Relaxed structures from a DFT study of Nb on Hf's site in free-standing monolayer 1T-HfSe2

They can include metastable forms and reference structures, such as a clean host or a free molecule. Learned potentials proposed many of the starting structures, and made any amorphous part.

A slab (Hf35NbSe72, charge -1, net moment 2 μB), relaxed in HSE06:
108
Lattice="22.623 0 0 -11.3115 19.5921 0 0 0 19" pbc="T T F"
Se 1.877 1.068 7.937
Se 5.652 1.088 7.943
Se 9.425 1.089 7.945
Se 13.197 1.089 7.945
Se 16.972 1.087 7.944
Se 20.744 1.068 7.937
Se 7.537 4.352 7.944
Se 11.312 4.353 7.946
Se 15.086 4.352 7.944
Se 5.646 7.616 7.949
Se 9.425 7.62 7.94
Se 13.198 7.62 7.94
Se 16.976 7.616 7.95
Se -3.765 10.881 7.947
Se 3.765 10.881 7.946
Se 7.536 10.889 7.94
Se 11.312 10.89 7.928
Se 15.087 10.889 7.941
Se -1.886 14.146 7.947
Se 1.886 14.146 7.947
Se -5.653 14.156 7.939
Se 5.653 14.157 7.939
Se 9.421 14.165 7.926
Se 13.202 14.166 7.927
Se -7.538 17.429 7.928
Se -3.773 17.415 7.945
Se 0 17.415 7.944
Se 3.774 17.414 7.945
Se 7.538 17.43 7.93
Se 11.311 17.424 7.873
Se 0 4.322 7.965
Se 3.751 4.34 7.962
Se 18.872 4.339 7.962
Se -1.873 7.604 7.959
Se 1.873 7.604 7.958
Se 0 10.875 7.954
Nb 0.001 0 9.498
Hf 3.744 -0.001 9.498
Hf 7.529 0 9.5
Hf 11.312 0 9.501
Hf 15.095 0 9.499
Hf 18.881 0 9.502
Hf -1.833 3.173 9.533
Hf 1.831 3.175 9.534
Hf 5.632 3.263 9.495
Hf 9.419 3.267 9.501
Hf 13.203 3.267 9.502
Hf 16.989 3.264 9.494
Hf -3.748 6.495 9.508
Hf 0 6.495 9.538
Hf 3.749 6.496 9.509
Hf 7.531 6.534 9.493
Hf 11.312 6.538 9.496
Hf 15.093 6.535 9.493
Hf -5.656 9.796 9.5
Hf -1.889 9.779 9.513
Hf 1.888 9.779 9.513
Hf 5.656 9.796 9.5
Hf 9.424 9.812 9.486
Hf 13.199 9.814 9.486
Hf -7.563 13.098 9.492
Hf -3.782 13.058 9.506
Hf 0 13.054 9.504
Hf 3.781 13.057 9.505
Hf 7.563 13.096 9.49
Hf 11.311 13.098 9.462
Hf -5.679 16.329 9.506
Hf -1.892 16.325 9.499
Hf 1.891 16.325 9.499
Hf 5.677 16.328 9.507
Hf -9.48 16.42 9.469
Hf 9.477 16.419 9.468
Se 11.311 8.717 11.045
Se 5.665 11.977 11.05
Se 9.439 11.988 11.041
Se 13.184 11.988 11.041
Se -7.56 15.253 11.039
Se 7.561 15.252 11.039
Se 11.312 15.269 11.035
Se 0.001 2.168 11.127
Se 3.773 2.161 11.071
Se 7.538 2.177 11.055
Se 11.312 2.178 11.056
Se 15.085 2.177 11.055
Se 18.851 2.162 11.072
Se -1.89 5.427 11.073
Se 1.89 5.427 11.074
Se 5.659 5.436 11.061
Se 9.425 5.446 11.053
Se 13.198 5.447 11.053
Se 16.964 5.436 11.061
Se -3.776 8.703 11.059
Se 0 8.702 11.071
Se 3.775 8.703 11.059
Se 7.547 8.711 11.053
Se 15.076 8.711 11.053
Se -5.665 11.977 11.05
Se -1.887 11.971 11.06
Se 1.887 11.971 11.059
Se -3.774 15.24 11.056
Se 0 15.238 11.054
Se 3.774 15.239 11.056
Se -9.434 18.526 11.065
Se -5.661 18.505 11.056
Se -1.887 18.503 11.055
Se 1.886 18.503 11.055
Se 5.659 18.505 11.058
Se 9.434 18.524 11.065

A slab (Hf35NbSe72, charge -2, net moment 3 μB), relaxed in r2SCAN+rVV10:
108
Lattice="22.5286 0 0 -11.2643 19.5103 0 0 0 19" pbc="T T F"
Se 1.868 1.078 7.888
Se 5.615 1.074 7.943
Se 9.383 1.078 7.95
Se 16.914 1.073 7.946
Se 20.658 1.079 7.889
Se 0 4.316 7.933
Se 3.738 4.325 7.943
Se 7.503 4.331 7.942
Se 11.265 4.333 7.948
Se 15.027 4.33 7.943
Se 18.79 4.324 7.943
Se -1.868 7.578 7.95
Se 5.625 7.586 7.95
Se 9.386 7.589 7.947
Se 13.143 7.588 7.946
Se 16.904 7.585 7.948
Se -3.751 10.841 7.95
Se 11.264 10.848 7.943
Se 15.021 10.846 7.948
Se -5.635 14.103 7.95
Se 9.387 14.111 7.945
Se 13.14 14.111 7.943
Se -7.526 17.351 7.933
Se 7.526 17.351 7.937
Se 11.264 17.351 7.889
Se 13.148 1.078 7.952
Se 1.869 7.579 7.951
Se 0.001 10.835 7.957
Se 3.752 10.841 7.954
Se 7.508 10.847 7.951
Se -1.88 14.093 7.957
Se 1.881 14.093 7.959
Se 5.635 14.103 7.955
Se -3.766 17.339 7.951
Se 0.001 17.339 7.954
Se 3.767 17.339 7.955
Nb 0 -0.001 9.498
Hf 3.64 0 9.499
Hf 7.461 0 9.501
Hf 11.265 0 9.505
Hf 15.069 0 9.506
Hf 18.887 0 9.503
Hf -1.82 3.152 9.5
Hf 1.82 3.152 9.499
Hf 5.591 3.228 9.48
Hf 9.373 3.241 9.494
Hf 13.155 3.241 9.495
Hf 16.937 3.229 9.482
Hf -3.73 6.46 9.501
Hf 0 6.455 9.52
Hf 3.731 6.461 9.502
Hf 7.494 6.497 9.494
Hf 11.265 6.504 9.498
Hf 15.036 6.498 9.493
Hf -1.881 9.737 9.511
Hf 1.88 9.737 9.513
Hf -5.632 9.755 9.501
Hf 5.633 9.755 9.505
Hf 9.385 9.772 9.495
Hf 13.145 9.773 9.493
Hf -3.772 13.013 9.511
Hf 0 13.006 9.511
Hf 3.771 13.012 9.516
Hf 7.535 13.05 9.505
Hf -7.534 13.05 9.501
Hf 11.264 13.055 9.482
Hf -5.674 16.283 9.52
Hf -1.892 16.269 9.513
Hf 1.89 16.27 9.516
Hf 5.672 16.281 9.525
Hf -9.445 16.357 9.5
Hf 9.443 16.358 9.503
Se 0 2.157 11.11
Se 3.738 2.157 11.066
Se 7.496 2.171 11.053
Se 11.264 2.171 11.056
Se 15.033 2.172 11.055
Se 18.792 2.159 11.068
Se -1.876 5.398 11.058
Se 1.876 5.397 11.058
Se 5.628 5.406 11.053
Se 9.384 5.417 11.051
Se 13.146 5.418 11.051
Se 16.901 5.407 11.053
Se -3.757 8.663 11.055
Se -0.001 8.66 11.062
Se 3.757 8.662 11.057
Se 7.513 8.669 11.056
Se 11.265 8.675 11.05
Se 15.017 8.67 11.054
Se -5.64 11.925 11.055
Se -1.88 11.921 11.059
Se 1.879 11.921 11.062
Se 5.641 11.924 11.059
Se 9.398 11.932 11.055
Se 13.134 11.932 11.053
Se -7.527 15.186 11.058
Se -3.764 15.179 11.062
Se -0.001 15.176 11.062
Se 3.764 15.179 11.067
Se 7.529 15.186 11.062
Se 11.266 15.194 11.068
Se -9.395 18.431 11.11
Se -5.651 18.436 11.058
Se -1.884 18.432 11.057
Se 1.883 18.432 11.059
Se 5.652 18.437 11.062
Se 9.397 18.432 11.112

A slab (Hf35NbSe72, charge -2, net moment 1 μB), relaxed in r2SCAN+rVV10:
108
Lattice="22.5286 0 0 -11.2643 19.5103 0 0 0 19" pbc="T T F"
Se 1.86 1.075 7.907
Se 5.616 1.075 7.942
Se 9.381 1.079 7.945
Se 13.147 1.079 7.945
Se 16.912 1.075 7.942
Se 20.668 1.075 7.906
Se 0 4.318 7.93
Se 3.74 4.327 7.941
Se 7.502 4.331 7.935
Se 11.264 4.334 7.942
Se 15.027 4.331 7.935
Se 18.788 4.327 7.941
Se -1.87 7.58 7.947
Se 1.87 7.58 7.947
Se 5.626 7.585 7.945
Se 9.385 7.588 7.942
Se 13.143 7.588 7.942
Se 16.903 7.585 7.945
Se -3.752 10.841 7.944
Se 3.753 10.841 7.944
Se 7.508 10.846 7.945
Se 11.264 10.847 7.936
Se 15.021 10.846 7.945
Se -5.636 14.101 7.948
Se 5.635 14.101 7.949
Se 9.387 14.107 7.943
Se 13.141 14.108 7.943
Se -3.766 17.34 7.948
Se 0 17.339 7.945
Se 3.766 17.34 7.948
Se -7.526 17.351 7.932
Se 7.526 17.351 7.932
Se 11.264 17.361 7.91
Se 0 10.836 7.952
Se -1.88 14.093 7.952
Se 1.88 14.092 7.952
Nb 0.001 0 9.499
Hf 3.664 0 9.501
Hf 7.469 0 9.5
Hf 11.264 0 9.5
Hf 15.06 0 9.5
Hf 18.863 0 9.499
Hf -1.834 3.176 9.498
Hf 1.835 3.178 9.499
Hf 5.599 3.232 9.483
Hf 9.376 3.242 9.491
Hf 13.153 3.242 9.491
Hf 16.929 3.233 9.483
Hf -3.735 6.469 9.499
Hf -0.001 6.465 9.514
Hf 3.736 6.47 9.499
Hf 7.496 6.498 9.491
Hf 11.265 6.503 9.492
Hf 15.032 6.499 9.491
Hf -1.88 9.741 9.508
Hf 1.879 9.741 9.508
Hf -5.632 9.755 9.499
Hf 5.632 9.755 9.5
Hf 9.385 9.769 9.492
Hf 13.144 9.77 9.491
Hf -7.529 13.041 9.5
Hf -3.768 13.012 9.508
Hf 0 13.007 9.506
Hf 3.768 13.011 9.508
Hf 7.529 13.04 9.5
Hf 11.264 13.046 9.485
Hf -9.432 16.334 9.502
Hf -5.667 16.279 9.516
Hf -1.89 16.268 9.509
Hf 1.887 16.268 9.509
Hf 5.663 16.277 9.516
Hf 9.427 16.334 9.501
Se 9.384 5.418 11.047
Se 13.145 5.418 11.047
Se 11.264 8.674 11.047
Se 0 2.149 11.089
Se 3.738 2.159 11.068
Se 7.498 2.17 11.052
Se 11.264 2.171 11.055
Se 15.03 2.171 11.051
Se 18.791 2.159 11.067
Se -1.877 5.402 11.056
Se 1.877 5.403 11.057
Se 5.629 5.409 11.051
Se 16.9 5.409 11.051
Se -3.756 8.664 11.054
Se 0 8.663 11.063
Se 3.756 8.664 11.054
Se 7.512 8.669 11.055
Se 15.017 8.669 11.055
Se -5.639 11.925 11.054
Se -1.879 11.922 11.057
Se 1.878 11.922 11.057
Se 5.638 11.925 11.055
Se 9.394 11.931 11.052
Se 13.135 11.93 11.052
Se -7.524 15.183 11.059
Se -3.762 15.179 11.064
Se 0 15.176 11.058
Se 3.762 15.179 11.065
Se 7.524 15.183 11.058
Se 11.265 15.192 11.07
Se -9.403 18.435 11.094
Se -5.648 18.435 11.058
Se -1.883 18.431 11.054
Se 1.882 18.431 11.054
Se 5.648 18.435 11.057
Se 9.404 18.436 11.092

A slab (Hf35NbSe72, charge -2, net moment 3 μB), relaxed in HSE06:
108
Lattice="22.623 0 0 -11.3115 19.5921 0 0 0 19" pbc="T T F"
Se 1.881 1.086 7.882
Se 5.637 1.079 7.945
Se 9.421 1.083 7.949
Se 13.202 1.083 7.948
Se 16.986 1.078 7.943
Se 20.744 1.085 7.882
Se 0.001 4.333 7.933
Se 3.753 4.343 7.945
Se 15.089 4.35 7.94
Se 18.871 4.342 7.942
Se 7.534 4.35 7.942
Se 11.311 4.352 7.945
Se -1.875 7.61 7.947
Se 1.876 7.61 7.949
Se 5.648 7.618 7.949
Se 9.424 7.621 7.945
Se 13.199 7.621 7.944
Se 16.975 7.618 7.946
Se -3.767 10.887 7.946
Se 3.768 10.887 7.948
Se 7.539 10.892 7.948
Se 11.311 10.893 7.94
Se 15.084 10.893 7.946
Se -5.659 14.164 7.947
Se 5.66 14.164 7.948
Se 9.427 14.171 7.943
Se 13.196 14.172 7.943
Se -7.559 17.427 7.933
Se -3.784 17.412 7.949
Se 0 17.413 7.947
Se 3.784 17.412 7.948
Se 7.56 17.426 7.932
Se 11.311 17.421 7.88
Se 0.001 10.881 7.951
Se -1.888 14.153 7.951
Se 1.889 14.152 7.951
Hf 3.636 0 9.501
Hf 7.486 0.001 9.501
Hf 11.312 0 9.501
Hf 15.138 0.001 9.5
Hf 18.987 0 9.499
Hf -1.818 3.149 9.5
Hf 1.818 3.149 9.501
Hf 5.611 3.24 9.481
Hf 17.011 3.241 9.478
Hf 9.412 3.255 9.492
Hf 13.211 3.254 9.492
Hf -3.743 6.484 9.498
Hf 0 6.48 9.521
Hf 3.743 6.483 9.501
Hf 7.524 6.524 9.493
Hf 11.312 6.531 9.495
Hf 15.099 6.525 9.491
Hf -5.656 9.797 9.498
Hf -1.888 9.778 9.507
Hf 1.888 9.778 9.509
Hf 5.656 9.797 9.501
Hf 9.424 9.815 9.492
Hf 13.2 9.816 9.491
Hf -7.569 13.111 9.499
Hf -3.788 13.069 9.508
Hf 0 13.062 9.504
Hf 3.788 13.068 9.509
Hf 7.569 13.11 9.5
Hf 11.311 13.114 9.479
Hf -1.9 16.339 9.509
Hf 1.899 16.339 9.508
Hf -9.494 16.444 9.5
Hf -5.7 16.353 9.52
Hf 5.699 16.352 9.521
Hf 9.493 16.444 9.5
Nb -11.31 19.589 9.499
Se 9.424 5.441 11.049
Se 13.2 5.441 11.048
Se 11.312 8.712 11.048
Se 0 2.17 11.117
Se 3.752 2.167 11.068
Se 7.528 2.181 11.053
Se 11.312 2.181 11.053
Se 15.096 2.181 11.051
Se 18.871 2.167 11.066
Se -1.885 5.421 11.056
Se 1.884 5.421 11.057
Se 5.653 5.429 11.053
Se 16.971 5.429 11.051
Se -3.773 8.7 11.051
Se 0 8.7 11.059
Se 3.773 8.701 11.053
Se 7.545 8.707 11.054
Se 15.08 8.706 11.052
Se -5.663 11.975 11.051
Se -1.887 11.972 11.055
Se 1.887 11.972 11.055
Se 5.664 11.976 11.053
Se 9.437 11.983 11.052
Se 13.187 11.983 11.051
Se -3.778 15.243 11.059
Se 0 15.241 11.055
Se 3.778 15.243 11.06
Se -7.559 15.25 11.056
Se 7.56 15.251 11.057
Se 11.312 15.26 11.067
Se -9.432 18.507 11.12
Se -5.675 18.514 11.057
Se -1.89 18.51 11.053
Se 1.891 18.51 11.053
Se 5.675 18.515 11.056
Se 9.431 18.507 11.119

A slab (Hf35NbSe72, charge -2, net moment 1 μB), relaxed in HSE06:
108
Lattice="22.623 0 0 -11.3115 19.5921 0 0 0 19" pbc="T T F"
Se 1.872 1.084 7.91
Se 5.642 1.079 7.943
Se 9.421 1.084 7.945
Se 13.201 1.084 7.944
Se 16.981 1.08 7.942
Se 20.75 1.084 7.908
Se 0 4.337 7.93
Se 3.756 4.347 7.943
Se 18.866 4.347 7.943
Se 7.535 4.35 7.934
Se 11.311 4.353 7.942
Se 15.088 4.351 7.934
Se -1.879 7.612 7.946
Se 1.878 7.612 7.946
Se 5.65 7.617 7.944
Se 9.425 7.619 7.942
Se 13.198 7.62 7.943
Se 16.973 7.618 7.945
Se -3.769 10.886 7.94
Se -0.001 10.882 7.947
Se 3.768 10.886 7.939
Se 7.539 10.89 7.943
Se 11.312 10.891 7.934
Se 15.083 10.891 7.945
Se -5.66 14.161 7.947
Se -1.888 14.152 7.948
Se 1.887 14.151 7.947
Se 5.658 14.16 7.946
Se 9.425 14.164 7.941
Se 13.197 14.166 7.943
Se -7.557 17.424 7.931
Se -3.782 17.413 7.947
Se -0.001 17.412 7.941
Se 3.78 17.413 7.946
Se 7.556 17.423 7.929
Se 11.311 17.43 7.913
Nb 0 0 9.497
Hf 3.675 0 9.502
Hf 7.501 0.001 9.5
Hf 11.311 0 9.499
Hf 15.122 0 9.498
Hf 18.947 0 9.498
Hf -1.841 3.188 9.501
Hf 1.841 3.19 9.502
Hf 5.623 3.246 9.483
Hf 16.998 3.247 9.483
Hf 9.415 3.257 9.492
Hf 13.207 3.257 9.492
Hf -3.752 6.498 9.5
Hf -0.001 6.495 9.515
Hf 3.752 6.499 9.499
Hf 7.529 6.526 9.492
Hf 11.311 6.531 9.495
Hf 15.094 6.526 9.493
Hf -5.656 9.796 9.499
Hf -1.888 9.784 9.505
Hf 1.886 9.783 9.505
Hf 5.655 9.796 9.498
Hf 9.424 9.809 9.492
Hf 13.198 9.81 9.493
Hf -7.56 13.094 9.499
Hf -3.783 13.067 9.505
Hf 0 13.062 9.502
Hf 3.782 13.066 9.504
Hf 7.559 13.093 9.497
Hf 11.311 13.098 9.483
Hf -5.688 16.346 9.517
Hf -1.897 16.335 9.506
Hf 1.894 16.335 9.506
Hf 5.685 16.345 9.515
Hf -9.471 16.403 9.502
Hf 9.467 16.403 9.501
Se 9.424 5.441 11.05
Se 13.199 5.441 11.05
Se 0 2.162 11.089
Se 3.755 2.169 11.071
Se 7.53 2.18 11.052
Se 11.311 2.18 11.057
Se 15.092 2.179 11.052
Se 18.868 2.168 11.069
Se -1.886 5.428 11.056
Se 1.886 5.429 11.057
Se 5.652 5.432 11.052
Se 16.97 5.432 11.052
Se -3.772 8.702 11.054
Se -0.001 8.702 11.064
Se 3.771 8.703 11.053
Se 7.543 8.706 11.057
Se 11.311 8.71 11.05
Se 15.08 8.706 11.058
Se -5.662 11.975 11.054
Se -1.887 11.973 11.055
Se 1.885 11.973 11.055
Se 5.661 11.975 11.053
Se 9.432 11.98 11.051
Se 13.189 11.98 11.052
Se -7.554 15.245 11.058
Se -3.777 15.242 11.065
Se -0.001 15.239 11.056
Se 3.776 15.241 11.064
Se 7.553 15.244 11.056
Se 11.31 15.254 11.07
Se -9.441 18.51 11.092
Se -5.67 18.512 11.057
Se -1.89 18.508 11.054
Se 1.889 18.508 11.053
Se 5.668 18.512 11.055
Se 9.439 18.509 11.09

A slab (Hf35NbSe72, charge +1), relaxed in rev-vdW-DF2:
108
Lattice="22.4991 0 0 -11.2495 19.4848 0 0 0 19" pbc="T T F"
Se 5.605 1.1 7.905
Se 9.36 1.096 7.929
Se 13.12 1.094 7.93
Se 16.876 1.089 7.915
Se 0.01 4.301 7.932
Se 3.737 4.325 7.939
Se 7.494 4.329 7.941
Se 11.249 4.339 7.944
Se 15.006 4.328 7.938
Se 18.761 4.327 7.931
Se -1.871 7.563 7.922
Se 1.865 7.567 7.923
Se 5.629 7.584 7.932
Se 9.371 7.581 7.945
Se 13.123 7.579 7.945
Se 16.866 7.582 7.931
Se -3.754 10.815 7.914
Se -0.001 10.826 7.907
Se 3.752 10.819 7.916
Se 7.514 10.84 7.931
Se 11.249 10.827 7.948
Se 14.981 10.839 7.929
Se -5.636 14.069 7.913
Se -1.881 14.08 7.901
Se 1.876 14.082 7.904
Se 5.63 14.078 7.918
Se 9.396 14.1 7.942
Se 13.095 14.089 7.925
Se -7.521 17.309 7.917
Se -3.751 17.342 7.909
Se 0.002 17.334 7.913
Se 3.757 17.341 7.913
Se 7.533 17.304 7.925
Se 11.253 17.382 7.915
Se 1.804 1.052 7.961
Se 20.673 1.051 7.95
Hf 3.798 0.035 9.449
Hf 7.529 0.002 9.508
Hf 11.267 0.014 9.501
Hf 15.011 0.002 9.511
Hf 18.762 0.035 9.455
Hf -1.845 3.202 9.51
Hf 1.833 3.234 9.543
Hf 13.125 3.25 9.516
Hf 5.617 3.274 9.516
Hf 9.364 3.254 9.52
Hf 16.872 3.262 9.506
Hf -3.728 6.459 9.503
Hf -0.005 6.505 9.506
Hf 3.735 6.473 9.495
Hf 7.504 6.509 9.515
Hf 11.254 6.483 9.523
Hf 15 6.505 9.514
Hf -5.606 9.713 9.5
Hf -1.883 9.745 9.487
Hf 1.877 9.744 9.487
Hf 5.602 9.724 9.501
Hf 9.379 9.738 9.524
Hf 13.115 9.739 9.525
Hf -7.473 12.944 9.5
Hf -3.744 12.999 9.474
Hf 0.004 12.977 9.476
Hf 3.748 13.003 9.477
Hf 7.478 12.955 9.495
Hf 11.242 12.986 9.537
Hf -9.33 16.167 9.507
Hf -5.614 16.247 9.466
Hf -1.869 16.234 9.477
Hf 1.86 16.238 9.482
Hf 9.318 16.197 9.545
Hf 5.604 16.257 9.481
Nb 11.327 19.296 9.507
Se 0.003 2.116 11.066
Se 3.746 2.127 11.077
Se 18.764 2.136 11.076
Se 7.491 2.166 11.082
Se 11.251 2.162 11.085
Se 15.01 2.17 11.082
Se -1.877 5.404 11.08
Se 1.874 5.414 11.089
Se 5.605 5.414 11.088
Se 9.368 5.418 11.094
Se 13.125 5.416 11.094
Se 16.886 5.406 11.084
Se -3.748 8.674 11.073
Se -0.001 8.657 11.067
Se 3.745 8.674 11.073
Se 7.487 8.663 11.088
Se 11.247 8.67 11.099
Se 15.011 8.66 11.087
Se -5.625 11.931 11.072
Se -1.874 11.912 11.055
Se 1.869 11.913 11.056
Se 5.622 11.932 11.072
Se 9.357 11.917 11.091
Se 13.136 11.915 11.089
Se -7.497 15.19 11.08
Se -3.751 15.158 11.052
Se -0.001 15.16 11.055
Se 3.752 15.159 11.058
Se 7.495 15.186 11.095
Se 11.262 15.165 11.085
Se -9.429 18.431 11.083
Se -5.658 18.401 11.055
Se -1.89 18.399 11.069
Se 1.871 18.401 11.069
Se 5.638 18.408 11.061
Se 9.432 18.447 11.052

A slab (Hf35NbSe72, net moment 1 μB), relaxed in rev-vdW-DF2:
108
Lattice="22.4991 0 0 -11.2495 19.4848 0 0 0 19" pbc="T T F"
Se 20.666 1.046 7.911
Se 5.601 1.082 7.945
Se 9.364 1.084 7.934
Se 13.125 1.085 7.924
Se 16.888 1.082 7.909
Se 0.012 4.307 7.927
Se 3.738 4.311 7.946
Se 7.491 4.325 7.944
Se 11.248 4.329 7.936
Se 15.006 4.325 7.925
Se 18.77 4.313 7.925
Se -1.868 7.566 7.927
Se 1.873 7.563 7.934
Se 5.622 7.568 7.935
Se 9.373 7.577 7.937
Se 13.124 7.577 7.927
Se 16.881 7.573 7.927
Se -3.75 10.825 7.925
Se -0.005 10.818 7.923
Se 3.751 10.818 7.922
Se 7.503 10.825 7.925
Se 11.248 10.832 7.926
Se 14.999 10.833 7.927
Se -5.631 14.084 7.927
Se -1.884 14.071 7.923
Se 1.872 14.071 7.915
Se 5.629 14.07 7.913
Se 9.381 14.084 7.91
Se 13.12 14.098 7.926
Se -7.514 17.34 7.927
Se -3.764 17.325 7.933
Se -0.005 17.324 7.921
Se 3.75 17.324 7.912
Se 7.507 17.323 7.899
Se 11.24 17.374 7.912
Se 1.822 1.053 7.965
Hf 7.499 -0.002 9.51
Hf 11.251 0 9.5
Hf 15.003 0.002 9.489
Hf 18.756 0.005 9.471
Hf -1.842 3.188 9.499
Hf 1.866 3.245 9.53
Hf 5.618 3.245 9.526
Hf 9.375 3.25 9.513
Hf 16.893 3.249 9.489
Hf 13.132 3.251 9.506
Hf -3.735 6.47 9.5
Hf -0.011 6.479 9.511
Hf 3.747 6.494 9.511
Hf 7.503 6.495 9.514
Hf 11.257 6.499 9.508
Hf 15.012 6.499 9.493
Hf -5.625 9.742 9.5
Hf -1.885 9.733 9.505
Hf 1.868 9.737 9.494
Hf 5.624 9.742 9.501
Hf 9.382 9.747 9.507
Hf 13.134 9.752 9.494
Hf -7.514 13.014 9.5
Hf -3.762 12.985 9.505
Hf -0.007 12.986 9.492
Hf 3.747 12.99 9.487
Hf 7.502 12.989 9.491
Hf 11.261 13.006 9.49
Hf -5.644 16.235 9.511
Hf -1.883 16.234 9.492
Hf 1.873 16.235 9.487
Hf 5.629 16.241 9.476
Hf 9.38 16.239 9.473
Hf -9.408 16.296 9.5
Nb -11.246 19.482 9.502
Hf -7.504 19.479 9.528
Se 9.425 18.432 11.037
Se 0.01 2.113 11.09
Se 18.765 2.144 11.072
Se 3.743 2.16 11.101
Se 7.5 2.16 11.088
Se 11.255 2.161 11.078
Se 15.013 2.16 11.066
Se -1.871 5.385 11.073
Se 1.868 5.401 11.091
Se 5.621 5.414 11.089
Se 9.377 5.414 11.085
Se 13.133 5.414 11.076
Se 16.881 5.401 11.073
Se -3.75 8.652 11.072
Se 0.001 8.652 11.074
Se 3.747 8.661 11.076
Se 7.499 8.666 11.079
Se 11.255 8.666 11.077
Se 15 8.659 11.075
Se -5.632 11.911 11.072
Se -1.875 11.907 11.072
Se 1.876 11.908 11.064
Se 5.628 11.917 11.066
Se 9.377 11.922 11.067
Se 13.118 11.918 11.073
Se -7.52 15.171 11.074
Se -3.755 15.159 11.074
Se 0.001 15.156 11.063
Se 3.758 15.16 11.056
Se 7.512 15.175 11.056
Se 11.239 15.178 11.073
Se -9.415 18.436 11.092
Se -5.639 18.403 11.091
Se -1.877 18.399 11.075
Se 1.885 18.4 11.065
Se 5.647 18.404 11.055

A slab (Hf35NbSe72, charge -1, net moment 2 μB), relaxed in rev-vdW-DF2:
108
Lattice="22.4991 0 0 -11.2495 19.4848 0 0 0 19" pbc="T T F"
Se 1.842 1.05 7.921
Se 5.609 1.08 7.929
Se 9.37 1.083 7.931
Se 13.129 1.084 7.931
Se 16.889 1.08 7.927
Se 20.656 1.051 7.92
Se 0 4.296 7.943
Se 3.729 4.31 7.944
Se 7.493 4.324 7.932
Se 11.249 4.329 7.935
Se 15.007 4.324 7.932
Se 18.771 4.311 7.943
Se -1.864 7.559 7.941
Se 1.864 7.559 7.941
Se 5.614 7.571 7.934
Se 9.373 7.577 7.927
Se 13.126 7.577 7.927
Se 16.885 7.571 7.934
Se -3.745 10.821 7.93
Se 0 10.812 7.936
Se 3.745 10.821 7.929
Se 7.497 10.829 7.923
Se 11.25 10.833 7.914
Se 15.003 10.83 7.923
Se -5.625 14.079 7.92
Se -1.878 14.067 7.928
Se 1.878 14.067 7.927
Se 5.625 14.079 7.919
Se 9.375 14.091 7.904
Se 13.124 14.093 7.906
Se -7.503 17.337 7.909
Se -3.755 17.322 7.928
Se 0 17.321 7.928
Se 3.755 17.322 7.927
Se 7.503 17.337 7.907
Se 11.25 17.356 7.865
Nb 0.001 0.001 9.497
Hf 3.729 0.001 9.503
Hf 7.491 0.001 9.502
Hf 11.25 0 9.502
Hf 15.009 0 9.501
Hf 18.769 0 9.5
Hf 1.83 3.171 9.532
Hf 5.598 3.248 9.502
Hf 16.898 3.248 9.501
Hf 20.667 3.168 9.532
Hf 9.366 3.254 9.508
Hf 13.132 3.254 9.507
Hf -3.726 6.461 9.513
Hf 0 6.456 9.534
Hf 3.728 6.462 9.513
Hf 7.487 6.502 9.496
Hf 11.25 6.506 9.503
Hf 15.013 6.503 9.495
Hf -5.625 9.743 9.501
Hf -1.879 9.723 9.515
Hf 1.878 9.722 9.514
Hf 5.625 9.742 9.501
Hf 9.372 9.762 9.488
Hf 13.128 9.764 9.487
Hf -3.764 12.983 9.507
Hf -0.001 12.979 9.499
Hf 3.763 12.982 9.506
Hf 7.523 13.022 9.488
Hf 11.249 13.03 9.467
Hf 14.976 13.024 9.49
Hf -5.651 16.238 9.5
Hf -1.884 16.231 9.496
Hf 1.882 16.231 9.495
Hf 5.648 16.237 9.499
Hf -9.419 16.316 9.47
Hf 9.416 16.315 9.468
Se 0 2.129 11.135
Se 3.746 2.148 11.094
Se 18.753 2.148 11.093
Se 7.495 2.163 11.076
Se 11.25 2.164 11.075
Se 15.005 2.163 11.075
Se -1.875 5.392 11.096
Se 1.875 5.392 11.096
Se 5.624 5.406 11.083
Se 9.371 5.418 11.075
Se 13.128 5.418 11.074
Se 16.874 5.405 11.082
Se -3.753 8.655 11.079
Se 0 8.651 11.088
Se 3.753 8.655 11.078
Se 7.505 8.664 11.072
Se 11.25 8.672 11.066
Se 14.995 8.664 11.072
Se -5.636 11.914 11.069
Se -1.876 11.907 11.075
Se 1.877 11.907 11.075
Se 5.636 11.914 11.068
Se 9.386 11.925 11.061
Se 13.113 11.925 11.061
Se -7.522 15.174 11.059
Se -3.757 15.16 11.071
Se 0 15.155 11.067
Se 3.758 15.16 11.07
Se 7.522 15.175 11.057
Se 11.249 15.189 11.057
Se -9.409 18.434 11.082
Se -5.64 18.404 11.075
Se -1.88 18.401 11.072
Se 1.88 18.401 11.072
Se 5.641 18.404 11.074
Se 9.409 18.434 11.078
